Relaxed crystal structures

Ba3Ga2Sn2 (Immm), relaxed in r2SCAN:
{"group": "Immm", "cell": {"a": 4.589, "b": 5.233, "c": 20.467}, "sites": [["Ba", "2a", 0, 0, 0], ["Ba", "4j", 0.5, 0, 0.1804], ["Ga", "4i", 0, 0, 0.4404], ["Sn", "4j", 0.5, 0, 0.3654]]}

Sr3Ga2Sn2 (Immm), relaxed in r2SCAN:
{"group": "Immm", "cell": {"a": 4.461, "b": 4.94, "c": 19.672}, "sites": [["Sr", "2a", 0, 0, 0], ["Sr", "4j", 0.5, 0, 0.1808], ["Ga", "4i", 0, 0, 0.4386], ["Sn", "4j", 0.5, 0, 0.36]]}

Ca3Ga2Ge2 (Immm), relaxed in r2SCAN:
{"group": "Immm", "cell": {"a": 4.078, "b": 4.516, "c": 18.228}, "sites": [["Ca", "2a", 0, 0, 0], ["Ca", "4j", 0.5, 0, 0.1837], ["Ga", "4i", 0, 0, 0.434], ["Ge", "4j", 0.5, 0, 0.3554]]}

Ba3In2Pb2 (Immm), relaxed in r2SCAN:
{"group": "Immm", "cell": {"a": 4.831, "b": 5.31, "c": 21.562}, "sites": [["Ba", "2a", 0, 0, 0], ["Ba", "4j", 0.5, 0, 0.1818], ["In", "4i", 0, 0, 0.4357], ["Pb", "4j", 0.5, 0, 0.3555]]}

Ba3In2Sn2 (P42/mnm), relaxed in r2SCAN:
{"group": "P4_2/mnm", "cell": {"a": 9.076, "c": 13.244}, "sites": [["Ba", "4f", 0.3432, 0.3432, 0], ["Ba", "4e", 0, 0, 0.1704], ["Ba", "4d", 0, 0.5, 0.25], ["In", "8i", 0.9381, 0.3392, 0], ["Sn", "8j", 0.2014, 0.2014, 0.3522]]}

Ba3In2Sn2 (P42/mnm), relaxed in r2SCAN:
{"group": "P4_2/mnm", "cell": {"a": 9.245, "c": 12.93}, "sites": [["Ba", "4f", 0.3363, 0.3363, 0], ["Ba", "4e", 0, 0, 0.1607], ["Ba", "4d", 0, 0.5, 0.25], ["Sn", "8i", 0.9571, 0.3398, 0], ["In", "8j", 0.1954, 0.1954, 0.3726]]}

Ba3In2Sn2 (Pmma), relaxed in r2SCAN:
{"group": "Pmma", "cell": {"a": 4.808, "b": 5.291, "c": 21.209}, "sites": [["Ba", "2f", 0.25, 0.5, 0.9196], ["Ba", "2e", 0.25, 0, 0.2178], ["Ba", "2e", 0.25, 0, 0.6007], ["In", "2f", 0.25, 0.5, 0.3358], ["In", "2f", 0.25, 0.5, 0.4671], ["Sn", "2e", 0.25, 0, 0.0427], ["Sn", "2f", 0.25, 0.5, 0.7423]]}
